Relaxed structures: Ge/Si0.71875Ge0.28125 on Si0.90625Sn0.09375(110)

Each layer is strained to the substrate's lattice, and an alloy is one quasirandom cell.

Bulk Ge, strained in its (110) plane (Ge), relaxed in r2SCAN+rVV10:
{"group": "Imma", "cell": {"a": 3.914, "b": 4.037, "c": 5.535}, "sites": [["Ge", "4e", 0, 0.25, 0.8772]]}

Bulk Si0.71875Ge0.28125, strained in its (110) plane (9 Ge and 23 Si atoms), relaxed in r2SCAN+rVV10:
32
Lattice="7.8277 0 0 0 11.07 0 0 0 7.7266" pbc="T T T"
Si 3.934 0.026 0.98
Si 7.807 0.03 0.972
Si 1.986 4.125 0.97
Si 5.842 4.145 0.993
Ge 0.004 5.506 1.003
Si 3.911 5.504 0.955
Ge 1.96 9.723 0.995
Si 5.867 9.729 0.991
Si 3.917 1.394 2.9
Si 7.824 1.425 2.877
Si 1.971 2.753 2.894
Si 5.856 2.759 2.898
Ge 3.914 6.919 2.898
Si 0 6.965 2.902
Si 1.944 8.303 2.918
Si 5.884 8.326 2.895
Ge 0.004 0.005 4.822
Si 3.911 0.005 4.813
Si 1.982 4.119 4.825
Si 5.846 4.14 4.802
Ge -0.001 5.499 4.792
Si 3.914 5.499 4.841
Si 1.986 9.7 4.8
Si 5.843 9.706 4.805
Ge 1.995 8.301 6.739
Si 0.021 1.394 6.78
Si 3.894 1.361 6.758
Si 1.964 2.751 6.765
Ge 5.864 2.757 6.761
Si 3.918 6.869 6.762
Ge 7.823 6.919 6.757
Ge 5.832 8.324 6.765

A superlattice of the two layers (82 Ge and 46 Si atoms), relaxed in r2SCAN:
128
Lattice="7.8277 0 0 0 11.07 0 0 0 31.6017" pbc="T T T"
Ge 0.006 0.031 0.982
Ge 3.908 0.044 0.987
Ge 1.965 4.108 0.974
Ge 5.863 4.131 1.009
Ge 0.005 5.53 1.021
Ge 3.909 5.556 0.988
Ge 1.965 9.679 1.012
Ge 5.863 9.69 0.999
Ge 0 1.369 3.023
Ge 3.913 1.375 3.028
Ge 1.957 2.784 3.023
Ge 5.871 2.783 3.034
Ge 0.002 6.903 3.031
Ge 3.912 6.907 3.019
Ge 1.956 8.321 3.03
Ge 5.872 8.322 3.019
Ge 0 0.014 5.048
Ge 3.914 0.012 5.047
Ge 1.956 4.143 5.045
Ge 3.915 5.552 5.045
Ge 5.871 9.672 5.048
Ge 5.872 4.142 5.053
Ge 7.827 5.554 5.056
Ge 1.956 9.674 5.052
Ge 0 1.373 7.07
Ge 3.914 1.372 7.069
Ge 1.957 2.783 7.069
Ge 5.87 2.783 7.073
Ge 0 6.909 7.075
Ge 3.914 6.907 7.07
Ge 1.957 8.318 7.072
Ge 5.87 8.318 7.073
Ge 0 0.016 9.093
Ge 3.913 0.017 9.094
Ge 1.957 4.139 9.094
Ge 5.871 4.139 9.094
Ge 0 5.549 9.09
Ge 3.914 5.549 9.091
Ge 1.957 9.677 9.09
Ge 5.87 9.677 9.095
Ge 0 1.372 11.117
Ge 3.914 1.374 11.116
Ge 1.957 2.784 11.12
Ge 5.871 2.782 11.115
Ge 0.001 6.907 11.106
Ge 3.913 6.908 11.112
Ge 1.957 8.319 11.107
Ge 5.871 8.318 11.117
Ge 0 0.017 13.142
Ge 3.914 0.021 13.14
Ge 1.958 4.136 13.147
Ge 5.87 4.138 13.135
Ge 3.916 5.554 13.135
Ge 7.826 5.551 13.124
Ge 1.96 9.674 13.129
Ge 5.868 9.673 13.142
Ge 7.823 6.91 15.14
Ge 1.96 8.316 15.147
Ge 3.919 1.36 15.179
Ge 7.822 1.365 15.175
Ge 1.959 2.788 15.185
Ge 5.869 2.798 15.171
Ge 3.919 6.891 15.175
Ge 5.868 8.339 15.184
Si 7.801 0.012 17.145
Si 5.848 4.154 17.141
Ge 0 5.519 17.139
Si 3.914 5.496 17.122
Ge 1.953 9.721 17.141
Si 5.874 9.717 17.15
Si 3.94 11.067 17.148
Si 1.98 4.154 17.151
Si 3.917 1.39 19.045
Si 7.824 1.427 19.027
Si 1.971 2.749 19.044
Si 5.856 2.755 19.037
Si 7.826 6.969 19.044
Si 5.884 8.319 19.049
Ge 3.916 6.919 19.052
Si 1.944 8.298 19.061
Si 5.844 4.135 20.941
Ge 0 5.491 20.927
Si 1.987 9.7 20.94
Si 5.842 9.709 20.949
Ge 0.004 0.004 20.967
Si 3.911 0.006 20.959
Si 1.984 4.112 20.973
Si 3.914 5.493 20.989
Si 0.021 1.392 22.925
Si 3.893 1.36 22.902
Si 1.965 2.747 22.91
Ge 5.864 2.753 22.901
Si 3.919 6.866 22.905
Ge 7.823 6.915 22.895
Ge 1.996 8.299 22.879
Ge 5.831 8.323 22.905
Si 3.935 0.023 24.847
Si 7.806 0.027 24.84
Si 1.987 4.123 24.837
Si 3.911 5.502 24.824
Si 5.841 4.144 24.859
Ge 0.004 5.503 24.873
Ge 1.96 9.721 24.866
Si 5.867 9.726 24.857
Si 7.824 1.425 26.74
Si 3.917 1.392 26.763
Si 1.972 2.748 26.754
Si 5.855 2.757 26.761
Ge 3.915 6.918 26.766
Si 7.827 6.964 26.774
Si 1.943 8.3 26.789
Si 5.884 8.324 26.758
Ge 0.004 0.001 28.68
Si 1.982 4.119 28.677
Si 5.846 4.14 28.663
Ge 0.001 5.493 28.663
Si 3.912 5.492 28.705
Si 1.983 9.701 28.667
Si 5.845 9.709 28.662
Si 3.91 11.069 28.671
Si 0.026 1.401 30.622
Si 3.888 1.373 30.594
Si 1.964 2.742 30.596
Ge 5.865 2.737 30.604
Ge 0 6.916 30.631
Si 3.914 6.882 30.604
Ge 1.994 8.3 30.606
Ge 5.833 8.301 30.597
